Relaxed crystal structures

Sr2GaRuO6 (P4/mcc), relaxed in r2SCAN:
{"group": "P4/mcc", "cell": {"a": 5.539, "c": 7.757}, "sites": [["Sr", "4f", 0, 0.5, 0.25], ["Ru", "2b", 0, 0, 0], ["Ga", "2d", 0.5, 0.5, 0], ["O", "2a", 0, 0, 0.25], ["O", "2c", 0.5, 0.5, 0.25], ["O", "8m", 0.2714, 0.2201, 0]]}

Sr2AlRuO6 (I4/mmm), relaxed in r2SCAN:
{"group": "I4/mmm", "cell": {"a": 5.445, "c": 15.398}, "sites": [["Sr", "4c", 0, 0.5, 0], ["Sr", "4d", 0, 0.5, 0.25], ["Ru", "4e", 0, 0, 0.1279], ["Al", "4e", 0, 0, 0.3799], ["O", "2a", 0, 0, 0], ["O", "2b", 0, 0, 0.5], ["O", "4e", 0, 0, 0.2519], ["O", "16m", 0.2525, 0.2525, 0.1259]]}
